Relaxed structures from a DFT study of an O vacancy in a stack of monoclinic HfO2(010) between TiN(001) electrodes with 3.7 more O per nm²

They can include metastable forms and reference structures, such as a clean host or a free molecule. Learned potentials proposed many of the starting structures, and made any amorphous part.

A periodic cell (Hf56N60O119Ti60, net moment 1 μB), relaxed in r2SCAN:
295
Lattice="10.59 0 0 3.6134 10.0883 0 -0.6001 1.0899 30.2853" pbc="T T T"
N 2.929 3.76 0.048
N 4.671 1.218 0.088
N 11.14 2.07 0.108
N 7.021 2.888 0.095
N 9.384 4.546 0.107
N 11.791 6.213 0.089
N 7.654 7.096 0.094
N 3.528 7.964 0.079
N 10.009 8.754 0.125
N 5.919 9.667 0.062
N 5.302 5.441 0.163
Ti 8.769 0.364 2.136
N 6.721 0.792 2.113
N 2.604 1.647 2.119
N 9.083 2.466 2.122
N 4.969 3.314 2.12
N 11.454 4.154 2.123
N 7.338 4.995 2.147
N 3.235 5.849 2.128
N 9.706 6.661 2.122
N 5.597 7.544 2.11
N 12.067 8.351 2.117
N 7.964 9.204 2.138
N 3.847 10.052 2.107
Ti 4.672 1.2 2.171
Ti 11.137 2.068 2.15
Ti 7.02 2.903 2.181
Ti 2.916 3.746 2.173
Ti 9.391 4.557 2.18
Ti 5.297 5.431 2.201
Ti 11.766 6.242 2.185
Ti 7.647 7.104 2.193
Ti 3.543 7.956 2.177
Ti 10.004 8.771 2.181
Ti 5.911 9.648 2.168
Ti 4.966 3.313 4.247
Ti 5.593 7.54 4.238
Ti 12.065 8.373 4.241
N 8.77 0.375 4.266
Ti 6.72 0.79 4.267
N 4.657 1.218 4.271
Ti 2.595 1.647 4.273
N 11.135 2.061 4.274
Ti 9.086 2.465 4.265
N 7.025 2.893 4.276
N 2.914 3.745 4.267
Ti 11.453 4.152 4.296
N 9.393 4.572 4.272
Ti 7.335 4.985 4.301
N 5.282 5.424 4.274
Ti 3.229 5.851 4.276
N 11.759 6.262 4.27
Ti 9.699 6.673 4.258
N 7.646 7.101 4.264
N 3.536 7.953 4.266
N 10.015 8.78 4.273
Ti 7.962 9.212 4.293
N 5.903 9.632 4.265
Ti 3.843 10.061 4.273
Ti 5.28 5.422 6.346
Ti 7.633 7.095 6.338
Ti 8.769 0.367 6.389
N 6.711 0.789 6.421
Ti 4.642 1.236 6.371
N 2.594 1.645 6.429
Ti 0.546 2.074 6.406
N 9.082 2.473 6.432
Ti 7.018 2.875 6.374
N 4.965 3.32 6.402
Ti 2.924 3.755 6.36
N 11.452 4.175 6.422
Ti 9.387 4.57 6.362
N 7.331 4.981 6.427
N 3.222 5.864 6.417
Ti 11.754 6.284 6.353
N 9.694 6.676 6.41
N 5.591 7.53 6.39
Ti 3.537 7.967 6.357
N 12.064 8.371 6.414
Ti 10.013 8.779 6.366
N 7.959 9.211 6.42
Ti 5.907 9.622 6.359
N 3.845 10.059 6.418
N 8.766 0.365 8.43
N 2.919 3.773 8.414
N 5.273 5.431 8.443
N 7.627 7.084 8.375
N 3.543 7.977 8.424
N 5.906 9.638 8.447
N 4.643 1.218 8.454
N 7.009 2.855 8.483
Ti 11.491 4.264 8.548
N 9.403 4.562 8.458
N 11.728 6.314 8.45
N 9.999 8.765 8.486
Ti 6.734 0.824 8.57
Ti 2.568 1.61 8.559
N 0.555 2.098 8.599
Ti 9.135 2.495 8.597
Ti 7.298 4.925 8.566
Ti 3.264 5.939 8.563
Ti 9.636 6.631 8.557
Ti 5.692 7.506 8.636
Ti 7.97 9.251 8.556
Ti 3.823 9.982 8.567
Ti 4.874 3.334 8.654
Ti 11.981 8.345 8.683
O 9.261 6.665 10.446
O 5.801 7.577 10.448
O 4.852 3.279 10.462
O 11.785 4.329 10.513
O 7.314 4.56 10.478
O 3.22 6.354 10.458
O 8.153 9.314 10.515
O 3.61 9.866 10.543
O 6.967 0.827 10.572
O 2.356 1.553 10.621
O 9.238 2.267 10.579
O 11.764 8.542 10.604
Hf 0.619 2.512 11.203
Hf 6.499 2.727 11.357
Hf 9.804 8.386 11.4
Hf 4.199 8.027 11.457
Hf 12.422 10.431 11.618
Hf 7.124 10.505 11.889
Hf 2.571 5.21 11.982
Hf 8.096 5.649 11.962
O 5.14 1.492 12.48
O 10.389 1.429 12.695
O 4.148 6.518 12.779
O 9.595 6.812 12.809
O 5.635 9.139 12.767
O 6.542 4.083 12.942
O 10.989 9.255 12.93
O 7.718 1.69 13.003
O 1.169 3.866 12.954
O 9.11 4.28 13.002
O 2.97 9.049 12.96
O 3.779 4.068 13.108
O 8.346 9.15 13.053
O 12.196 6.476 13.19
O 6.875 6.598 13.205
O 2.534 1.428 13.387
Hf 5.251 5.38 13.992
Hf 10.578 5.426 13.987
Hf 4.434 10.424 14.015
Hf 9.719 10.527 13.986
Hf 7.908 3.227 14.418
Hf 7.044 8.213 14.445
Hf 12.33 8.204 14.427
Hf 2.58 3.134 14.501
O 6.201 2.129 15.127
O 0.887 2.039 15.222
O 5.37 7.117 15.18
O 10.704 7.114 15.211
O 9.332 4.549 15.516
O 3.174 9.562 15.494
O 8.492 9.622 15.522
O 11.127 9.609 15.526
O 4.048 4.545 15.572
O 1.371 4.551 15.562
O 6.696 4.561 15.564
O 5.838 9.563 15.573
O 8.822 2.082 15.852
O 2.718 7.115 15.871
O 8.011 7.138 15.867
O 3.553 2.087 15.954
Hf 5.262 3.16 16.613
Hf 10.532 3.166 16.581
Hf 4.403 8.178 16.593
Hf 9.711 8.21 16.577
Hf 2.653 5.417 17.034
Hf 7.955 5.424 17.026
Hf 7.119 10.459 17.043
Hf 12.373 10.469 17.013
O 10.454 1.458 17.739
O 9.648 6.494 17.737
O 5.211 1.44 17.75
O 4.349 6.501 17.771
O 1.212 4.027 18.087
O 6.502 4.057 18.099
O 3 9.09 18.136
O 5.666 9.087 18.138
O 8.332 9.069 18.142
O 10.967 9.087 18.069
O 3.869 4.042 18.182
O 9.147 4.037 18.152
O 2.544 1.433 18.514
O 7.842 1.453 18.489
O 7.011 6.484 18.497
O 12.299 6.482 18.502
Hf 4.406 10.501 19.132
Hf 5.285 5.431 19.207
Hf 10.576 5.424 19.189
Hf 9.757 10.47 19.196
Hf 2.584 3.163 19.628
Hf 7.881 3.169 19.634
Hf 7.091 8.172 19.592
Hf 12.344 8.193 19.621
O 6.175 2.102 20.334
O 10.613 7.148 20.312
O 5.349 7.233 20.332
O 0.897 2.053 20.359
O 9.311 4.546 20.676
O 4.016 4.569 20.685
O 3.28 9.568 20.671
O 8.418 9.601 20.657
O 11.137 9.592 20.737
O 1.356 4.522 20.753
O 6.658 4.564 20.754
O 3.521 2.095 21.078
O 8.85 2.083 21.056
O 2.651 7.103 21.09
O 7.996 7.132 21.074
Hf 5.23 3.186 21.787
Hf 10.522 3.153 21.791
Hf 4.327 8.118 21.829
Hf 9.688 8.198 21.794
Hf 7.931 5.447 22.242
Hf 7.134 10.505 22.249
Hf 12.396 10.483 22.232
Hf 2.6 5.378 22.256
O 5.168 1.464 22.91
O -0.114 1.468 22.975
O 4.294 6.459 22.988
O 9.622 6.516 22.965
O 5.652 9.119 23.104
O 1.198 4.007 23.296
O 3.838 3.988 23.308
O 6.495 4.054 23.286
O 9.157 4.065 23.333
O 3 9.078 23.308
O 8.307 9.087 23.276
O 10.972 9.073 23.263
O 7.83 1.5 23.596
O 1.629 6.499 23.617
O 6.947 6.517 23.639
O 2.52 1.417 23.704
Hf 9.777 10.476 24.346
Hf 5.294 5.393 24.409
Hf 10.593 5.413 24.405
Hf 4.432 10.399 24.379
Hf 2.611 3.1 24.846
Hf 7.903 3.199 24.822
Hf 7.108 8.223 24.841
Hf 12.349 8.194 24.834
O 6.211 2.089 25.469
O 5.461 7.031 25.617
O 10.729 7.142 25.637
O 8.57 9.545 25.737
O 1 1.836 25.812
O 3.982 4.472 25.781
O 3.241 9.335 25.809
O 5.81 9.542 25.828
O 1.34 4.364 25.899
O 9.357 4.569 25.871
O 11.181 9.747 25.87
O 2.732 6.805 26.02
O 8.929 2.094 26.128
O 6.69 4.483 26.06
O 8.188 7.092 26.05
O 3.588 2.038 26.335
Hf 5.212 3.116 26.945
Hf 4.229 7.964 26.863
Hf 9.78 8.407 26.855
Hf 10.5 3.177 27.212
Hf 2.518 5.232 27.439
Hf 8.157 5.593 27.399
Hf 5.843 10.887 27.44
Hf 8.095 1.035 27.631
O 10.065 1.261 28.249
O 6.351 1.979 28.218
O 1.752 2.687 28.245
O 11.144 5.068 28.221
O 8.71 3.728 28.278
O 4.173 4.301 28.312
O 5.025 9.065 28.329
O 11.141 9.299 28.311
O 6.536 6.037 28.374
O 3.068 6.954 28.379
O 9.117 7.266 28.369
O 7.478 10.344 28.361
N 8.16 1.429 30.228
Ti 10.938 5.268 30.153
Ti 6.635 6.107 30.19
Ti 7.453 10.281 30.169
Ti 3.196 11.119 30.23
Ti 6.143 1.917 30.271
Ti 1.982 2.698 30.257
Ti 8.505 3.629 30.264
Ti 4.356 4.365 30.274
Ti 2.692 6.987 30.274
Ti 9.065 7.678 30.276
Ti 5.033 8.693 30.255
Ti 11.427 9.355 30.281

A periodic cell (Hf56N60O119Ti60), relaxed in r2SCAN:
295
Lattice="10.59 0 0 3.6134 10.0883 0 -0.6001 1.0899 30.2853" pbc="T T T"
N 8.749 0.357 0.044
N 4.669 1.214 0.1
N 11.135 2.065 0.097
N 7.016 2.895 0.101
N 2.926 3.759 0.064
N 9.387 4.548 0.12
N 11.791 6.219 0.08
N 7.654 7.096 0.091
N 3.518 7.975 0.068
N 10.01 8.758 0.136
N 5.905 9.664 0.089
N 5.298 5.441 0.159
N 6.718 0.795 2.122
N 2.602 1.645 2.113
N 9.081 2.471 2.118
N 4.966 3.315 2.12
N 11.454 4.155 2.12
N 7.336 4.997 2.149
N 3.233 5.853 2.122
N 9.707 6.661 2.121
N 5.595 7.543 2.109
N 12.066 8.35 2.114
N 7.963 9.202 2.143
N 3.843 10.052 2.108
Ti 8.772 0.362 2.16
Ti 4.664 1.199 2.181
Ti 11.135 2.061 2.158
Ti 7.023 2.908 2.186
Ti 2.909 3.749 2.172
Ti 9.395 4.562 2.183
Ti 5.293 5.435 2.197
Ti 11.767 6.242 2.183
Ti 7.648 7.102 2.191
Ti 3.534 7.966 2.176
Ti 10.01 8.767 2.19
Ti 5.902 9.642 2.172
Ti 4.967 3.315 4.246
Ti 5.595 7.537 4.236
Ti 12.066 8.368 4.247
N 8.771 0.374 4.271
Ti 6.72 0.79 4.277
N 4.659 1.217 4.27
Ti 2.598 1.644 4.263
N 11.137 2.059 4.269
Ti 9.087 2.466 4.251
N 7.028 2.893 4.278
N 2.915 3.744 4.262
Ti 11.455 4.154 4.293
N 9.395 4.57 4.275
Ti 7.337 4.986 4.305
N 5.283 5.424 4.274
Ti 3.231 5.851 4.278
N 11.761 6.261 4.271
Ti 9.701 6.671 4.263
N 7.648 7.098 4.267
N 3.536 7.952 4.266
N 10.016 8.777 4.279
Ti 7.965 9.207 4.295
N 5.904 9.629 4.263
Ti 3.844 10.055 4.29
Ti 5.283 5.42 6.349
Ti 7.638 7.088 6.344
Ti 8.773 0.372 6.383
N 6.716 0.789 6.427
Ti 4.654 1.235 6.359
N 2.6 1.639 6.419
Ti 0.546 2.071 6.381
N 9.089 2.47 6.433
Ti 7.029 2.88 6.369
N 4.968 3.32 6.398
Ti 2.921 3.755 6.351
N 11.456 4.172 6.427
Ti 9.398 4.556 6.364
N 7.337 4.979 6.432
N 3.225 5.861 6.42
Ti 11.755 6.28 6.357
N 9.699 6.669 6.418
N 5.595 7.525 6.392
Ti 3.536 7.96 6.358
N 12.067 8.367 6.421
Ti 10.023 8.773 6.369
N 7.965 9.207 6.421
Ti 5.908 9.614 6.355
N 3.85 10.051 6.423
N 8.773 0.369 8.444
N 4.648 1.219 8.44
N 2.921 3.764 8.404
N 5.277 5.427 8.449
N 7.633 7.081 8.382
N 3.544 7.975 8.421
N 5.915 9.627 8.44
N 0.569 2.077 8.496
N 7.026 2.857 8.452
N 9.415 4.546 8.473
N 11.731 6.303 8.461
N 10.005 8.763 8.477
Ti 7.983 9.252 8.546
Ti 6.752 0.847 8.571
Ti 2.574 1.597 8.555
Ti 4.863 3.334 8.643
Ti 11.509 4.237 8.579
Ti 7.302 4.904 8.572
Ti 3.264 5.942 8.562
Ti 9.641 6.617 8.568
Ti 5.704 7.504 8.645
Ti 3.826 9.977 8.57
Ti 9.175 2.489 8.677
Ti 11.974 8.348 8.71
O 4.8 3.272 10.451
O 1.242 4.259 10.532
O 7.299 4.511 10.494
O 3.214 6.376 10.465
O 9.258 6.647 10.461
O 5.806 7.588 10.457
O 8.175 9.332 10.516
O 6.994 0.92 10.572
O 2.376 1.508 10.551
O 9.411 2.261 10.589
O 11.729 8.559 10.611
O 3.614 9.854 10.557
Hf 0.758 2.48 11.42
Hf 6.399 2.735 11.43
Hf 9.786 8.363 11.44
Hf 4.199 8.033 11.467
Hf 12.417 10.467 11.633
Hf 7.106 10.476 11.885
Hf 2.551 5.254 11.998
Hf 8.069 5.631 11.969
O 5.061 1.503 12.541
O 10.268 1.433 12.79
O 4.12 6.536 12.803
O 9.547 6.819 12.84
O 5.636 9.164 12.781
O 10.975 9.272 12.935
O 7.663 1.711 13.002
O 1.127 3.927 12.992
O 6.514 4.101 12.973
O 9.081 4.291 13.029
O 2.965 9.045 12.966
O 2.31 1.578 13.143
O 3.748 4.087 13.099
O 8.33 9.155 13.056
O 12.151 6.508 13.187
O 6.844 6.606 13.189
Hf 5.23 5.391 14.012
Hf 10.543 5.443 14.024
Hf 4.401 10.409 14.031
Hf 9.714 10.521 14.02
Hf 7.905 3.226 14.45
Hf 12.321 8.209 14.447
Hf 2.559 3.147 14.509
Hf 7.05 8.192 14.461
O 0.916 2.018 15.243
O 6.22 2.119 15.152
O 5.375 7.114 15.194
O 10.7 7.119 15.238
O 9.332 4.536 15.54
O 3.167 9.553 15.507
O 5.842 9.575 15.531
O 8.494 9.602 15.527
O 11.123 9.613 15.537
O 1.37 4.541 15.564
O 4.034 4.533 15.568
O 6.685 4.561 15.576
O 3.583 2.041 15.86
O 8.836 2.065 15.852
O 2.716 7.103 15.859
O 8.016 7.122 15.866
Hf 10.531 3.14 16.608
Hf 5.253 3.158 16.616
Hf 4.398 8.173 16.606
Hf 9.7 8.209 16.608
Hf 2.641 5.416 17.046
Hf 7.109 10.454 17.043
Hf 12.384 10.467 17.042
Hf 7.939 5.427 17.06
O 5.191 1.443 17.749
O 10.458 1.44 17.76
O 4.33 6.489 17.765
O 9.629 6.495 17.761
O 1.207 4.026 18.089
O 6.506 4.029 18.101
O 3.009 9.07 18.147
O 5.667 9.078 18.09
O 10.963 9.084 18.078
O 3.859 4.025 18.161
O 9.146 4.031 18.164
O 8.316 9.078 18.152
O 2.54 1.443 18.482
O 7.829 1.449 18.49
O 6.976 6.488 18.485
O 12.281 6.486 18.49
Hf 5.288 5.421 19.198
Hf 10.576 5.417 19.196
Hf 4.447 10.458 19.183
Hf 9.743 10.464 19.196
Hf 2.588 3.15 19.631
Hf 7.879 3.159 19.64
Hf 7.042 8.215 19.643
Hf 12.342 8.192 19.63
O 6.175 2.082 20.345
O 5.339 7.145 20.332
O 10.626 7.132 20.331
O 0.901 2.057 20.356
O 1.362 4.526 20.746
O 4.015 4.54 20.673
O 9.314 4.543 20.682
O 3.229 9.587 20.671
O 8.437 9.595 20.663
O 11.124 9.586 20.738
O 6.66 4.54 20.763
O 3.522 2.076 21.075
O 8.853 2.08 21.057
O 2.689 7.114 21.06
O 7.991 7.127 21.072
Hf 10.532 3.148 21.783
Hf 5.218 3.154 21.79
Hf 4.396 8.188 21.767
Hf 9.681 8.194 21.782
Hf 2.627 5.408 22.219
Hf 7.929 5.441 22.227
Hf 7.068 10.441 22.205
Hf 12.389 10.479 22.222
O -0.131 1.472 22.985
O 5.137 1.474 22.958
O 4.317 6.483 22.958
O 9.617 6.513 22.969
O 5.645 9.086 23.194
O 1.204 4.004 23.288
O 3.833 4.008 23.297
O 6.484 4.035 23.309
O 9.162 4.062 23.322
O 2.995 9.083 23.291
O 8.292 9.079 23.262
O 10.957 9.072 23.262
O 7.799 1.508 23.582
O 1.631 6.497 23.591
O 6.953 6.502 23.637
O 2.492 1.412 23.672
Hf 9.769 10.466 24.318
Hf 5.278 5.42 24.368
Hf 10.6 5.405 24.382
Hf 4.421 10.398 24.373
Hf 2.615 3.092 24.803
Hf 7.927 3.206 24.799
Hf 7.105 8.219 24.817
Hf 12.376 8.175 24.802
O 5.483 7.013 25.633
O 10.767 7.108 25.64
O 6.403 1.95 25.678
O 8.583 9.526 25.73
O 1.05 1.816 25.824
O 3.999 4.46 25.771
O 3.249 9.327 25.799
O 5.817 9.516 25.835
O 11.204 9.69 25.835
O 1.354 4.342 25.891
O 9.365 4.57 25.862
O 9.037 2.092 26.039
O 2.781 6.796 25.986
O 8.207 7.08 26.028
O 6.695 4.45 26.052
O 3.655 2.022 26.282
Hf 9.782 8.362 26.832
Hf 5.225 3.137 26.942
Hf 4.258 7.983 26.856
Hf 10.504 3.146 27.196
Hf 7.963 1.044 27.412
Hf 2.544 5.251 27.385
Hf 8.133 5.579 27.363
Hf 5.934 10.877 27.389
O 9.898 1.263 28.238
O 11.192 5.052 28.216
O 6.341 2.016 28.274
O 1.724 2.6 28.253
O 8.717 3.758 28.271
O 4.155 4.28 28.311
O 5.036 9.103 28.327
O 11.091 9.353 28.295
O 6.525 6.026 28.37
O 3.073 6.966 28.365
O 9.119 7.237 28.362
O 7.53 10.341 28.374
Ti 10.948 5.264 30.119
Ti 6.627 6.108 30.183
Ti 11.413 9.375 30.249
Ti 7.468 10.278 30.181
Ti 3.156 11.123 30.151
Ti 6.143 1.926 30.272
Ti 1.966 2.676 30.255
Ti 8.505 3.635 30.258
Ti 4.348 4.36 30.28
Ti 2.69 6.995 30.258
Ti 9.067 7.67 30.265
Ti 5.029 8.709 30.253

A periodic cell (Hf56N60O119Ti60), relaxed in r2SCAN:
295
Lattice="10.59 0 0 3.6134 10.0883 0 -0.6001 1.0899 30.2853" pbc="T T T"
Ti 6.715 0.826 0.01
Ti 9.095 2.477 0.005
Ti 4.957 3.297 0.004
N 9.392 4.535 0.005
Ti 3.274 5.909 -0.002
N 4.666 1.222 0.1
N 11.143 2.055 0.094
N 7.018 2.896 0.115
N 5.322 5.437 0.122
N 11.812 6.241 0.105
Ti 9.681 6.658 0.064
N 7.663 7.105 0.084
N 3.533 7.975 0.062
N 10.011 8.771 0.138
N 5.918 9.669 0.052
N 6.718 0.801 2.135
N 2.605 1.653 2.116
Ti 11.142 2.051 2.143
N 9.085 2.47 2.126
N 4.969 3.322 2.121
N 11.453 4.158 2.11
N 7.346 4.999 2.137
N 3.243 5.854 2.123
N 9.711 6.669 2.138
N 5.599 7.546 2.1
N 12.072 8.362 2.122
N 7.963 9.21 2.141
N 3.849 10.054 2.11
Ti 8.775 0.373 2.153
Ti 4.665 1.204 2.179
Ti 7.018 2.913 2.177
Ti 2.917 3.75 2.154
Ti 9.389 4.554 2.159
Ti 5.308 5.436 2.179
Ti 11.777 6.259 2.178
Ti 7.644 7.111 2.186
Ti 3.549 7.969 2.171
Ti 10.005 8.786 2.198
Ti 5.909 9.651 2.164
Ti 4.962 3.321 4.238
Ti 9.702 6.676 4.248
Ti 5.593 7.541 4.221
N 8.771 0.379 4.273
Ti 6.717 0.798 4.28
N 4.656 1.224 4.274
Ti 2.595 1.654 4.271
N 11.136 2.065 4.275
Ti 9.087 2.472 4.259
N 7.025 2.9 4.279
N 2.914 3.749 4.262
Ti 11.454 4.158 4.27
N 9.393 4.576 4.261
Ti 7.337 4.988 4.305
N 5.284 5.428 4.263
Ti 3.232 5.854 4.275
N 11.761 6.268 4.268
N 7.647 7.104 4.263
N 3.537 7.957 4.265
Ti 12.068 8.374 4.255
N 10.015 8.786 4.281
Ti 7.961 9.216 4.299
N 5.903 9.635 4.264
Ti 3.845 10.063 4.288
Ti 5.278 5.424 6.345
Ti 7.63 7.096 6.34
Ti 8.767 0.374 6.39
N 6.708 0.792 6.427
Ti 4.638 1.244 6.373
N 2.592 1.649 6.425
Ti 0.544 2.078 6.418
N 9.079 2.478 6.428
Ti 7.017 2.882 6.38
N 4.962 3.326 6.399
Ti 2.92 3.756 6.363
N 11.451 4.176 6.41
Ti 9.384 4.571 6.362
N 7.33 4.985 6.421
N 3.221 5.866 6.408
Ti 11.754 6.283 6.356
N 9.692 6.678 6.405
N 5.59 7.532 6.385
Ti 3.54 7.972 6.362
N 12.065 8.372 6.421
Ti 10.011 8.78 6.369
N 7.956 9.214 6.421
Ti 5.908 9.625 6.362
N 3.846 10.063 6.421
N 8.763 0.371 8.434
N 2.916 3.775 8.413
N 5.271 5.435 8.443
N 7.622 7.089 8.377
N 3.548 7.979 8.44
N 5.905 9.638 8.448
N 4.639 1.222 8.459
N 7.001 2.855 8.501
Ti 11.483 4.267 8.544
N 9.401 4.565 8.454
Ti 7.295 4.931 8.549
Ti 3.262 5.937 8.539
N 11.724 6.312 8.453
Ti 9.639 6.635 8.548
N 9.996 8.763 8.502
Ti 7.965 9.248 8.547
Ti 6.725 0.821 8.562
Ti 2.572 1.617 8.552
N 0.549 2.106 8.631
Ti 9.121 2.493 8.585
Ti 5.688 7.511 8.64
Ti 3.826 9.99 8.557
Ti 4.874 3.337 8.652
Ti 11.983 8.348 8.65
O 9.26 6.671 10.44
O 4.853 3.291 10.465
O 11.776 4.313 10.52
O 7.314 4.572 10.478
O 3.204 6.337 10.455
O 5.783 7.588 10.458
O 8.142 9.309 10.516
O 3.621 9.897 10.549
O 6.946 0.797 10.579
O 2.366 1.55 10.628
O 9.191 2.261 10.581
O 11.792 8.542 10.605
Hf 0.598 2.481 11.143
Hf 6.512 2.73 11.323
Hf 4.147 8.009 11.414
Hf 9.82 8.399 11.361
Hf 12.413 10.427 11.598
Hf 8.094 5.666 11.949
Hf 7.116 10.49 11.884
Hf 2.567 5.187 11.974
O 5.132 1.483 12.465
O 10.392 1.435 12.683
O 4.149 6.512 12.764
O 9.61 6.811 12.791
O 5.63 9.127 12.795
O 6.524 4.071 12.933
O 10.982 9.247 12.928
O 7.707 1.681 13.001
O 1.164 3.865 12.967
O 9.093 4.286 12.993
O 2.966 9.044 12.951
O 3.774 4.059 13.116
O 8.338 9.138 13.059
O 12.204 6.469 13.187
O 6.876 6.589 13.222
O 2.541 1.406 13.416
Hf 5.24 5.38 13.979
Hf 10.574 5.427 13.961
Hf 4.418 10.422 13.997
Hf 9.698 10.524 13.963
Hf 7.89 3.221 14.386
Hf 7.014 8.223 14.434
Hf 12.318 8.203 14.406
Hf 2.564 3.127 14.492
O 6.182 2.116 15.129
O 0.871 2.033 15.228
O 5.349 7.113 15.187
O 10.698 7.105 15.206
O 9.322 4.552 15.504
O 3.15 9.565 15.486
O 8.467 9.626 15.527
O 11.103 9.601 15.519
O 1.359 4.55 15.571
O 4.038 4.545 15.583
O 6.683 4.548 15.554
O 5.81 9.554 15.621
O 8.803 2.09 15.841
O 2.71 7.115 15.873
O 7.993 7.136 15.867
O 3.53 2.09 15.975
Hf 5.247 3.151 16.6
Hf 10.52 3.178 16.561
Hf 4.377 8.176 16.591
Hf 9.695 8.203 16.556
Hf 2.637 5.413 17.028
Hf 7.956 5.398 16.981
Hf 7.103 10.459 17.049
Hf 12.331 10.472 16.983
O 10.398 1.483 17.737
O 9.629 6.49 17.735
O 5.175 1.45 17.782
O 4.337 6.512 17.791
O 1.196 4.017 18.096
O 6.472 4.053 18.098
O 2.965 9.102 18.108
O 8.325 9.061 18.137
O 10.937 9.091 18.067
O 9.129 4.036 18.15
O 3.852 4.051 18.201
O 5.655 9.102 18.227
O 2.501 1.434 18.518
O 7.799 1.456 18.478
O 7.019 6.438 18.488
O 12.269 6.485 18.488
Hf 4.334 10.536 19.091
Hf 5.26 5.416 19.203
Hf 10.558 5.423 19.184
Hf 9.733 10.472 19.204
Hf 7.125 8.078 19.533
Hf 2.575 3.152 19.635
Hf 7.867 3.169 19.629
Hf 12.308 8.198 19.601
O 10.582 7.152 20.31
O 5.368 7.329 20.325
O 0.915 2.01 20.399
O 6.182 2.088 20.379
O 3.255 9.554 20.636
O 9.301 4.54 20.686
O 4.018 4.577 20.7
O 6.648 4.579 20.74
O 8.314 9.603 20.669
O 11.095 9.594 20.735
O 1.347 4.496 20.754
O 8.86 2.072 21.027
O 3.558 2.089 21.077
O 2.607 7.059 21.052
O 7.996 7.109 21.073
Hf 10.514 3.148 21.801
Hf 5.247 3.217 21.802
Hf 4.235 8.06 21.834
Hf 9.662 8.191 21.816
Hf 12.379 10.495 22.23
Hf 2.58 5.349 22.267
Hf 7.928 5.441 22.261
Hf 7.227 10.575 22.331
O 5.61 9.29 22.726
O -0.15 1.477 22.99
O 4.265 6.461 23.012
O 9.603 6.527 22.991
O 5.182 1.544 23.06
O 10.973 9.08 23.249
O 1.192 4 23.301
O 3.843 3.992 23.322
O 6.509 4.069 23.257
O 2.995 9.074 23.277
O 8.317 9.09 23.334
O 9.165 4.072 23.352
O 7.804 1.534 23.573
O 1.605 6.484 23.595
O 2.509 1.465 23.683
O 6.95 6.526 23.67
Hf 4.478 10.392 24.319
Hf 10.583 5.403 24.442
Hf 9.849 10.457 24.395
Hf 5.295 5.37 24.463
Hf 12.399 8.156 24.825
Hf 2.601 3.114 24.864
Hf 7.923 3.211 24.857
Hf 7.229 8.107 24.982
O 10.752 7.122 25.638
O 5.497 7.007 25.678
O 3.351 9.274 25.743
O 5.928 9.549 25.695
O 1.067 1.795 25.792
O 6.495 1.887 25.785
O 3.908 4.494 25.812
O 8.659 9.52 25.787
O 11.3 9.679 25.82
O 1.298 4.352 25.911
O 6.527 4.369 25.885
O 9.304 4.599 25.919
O 9.077 2.078 26.03
O 2.713 6.775 26.031
O 8.262 7.054 26.238
O 3.677 2.012 26.251
Hf 4.216 7.915 26.893
Hf 9.905 8.447 26.884
Hf 5.209 3.141 26.954
Hf 10.517 3.099 27.215
Hf 5.908 10.853 27.367
Hf 8.008 1.206 27.548
Hf 2.465 5.194 27.497
Hf 8.586 5.63 27.707
O 10.021 1.249 28.233
O 1.786 2.683 28.192
O 10.952 5.07 28.193
O 6.268 2.044 28.319
O 8.655 3.548 28.25
O 4.18 4.314 28.309
O 6.76 5.929 28.345
O 5.062 9.077 28.27
O 11.168 9.46 28.296
O 3.022 6.943 28.372
O 7.505 10.368 28.355
O 9.285 7.425 28.461
Ti 6.668 6.087 30.149
Ti 10.922 5.259 30.249
Ti 7.448 10.294 30.17
Ti 3.205 11.124 30.191
N 8.159 1.448 30.275
Ti 1.988 2.696 30.265
N 2.32 4.855 30.265
Ti 5.044 8.696 30.267
Ti 11.446 9.407 30.27
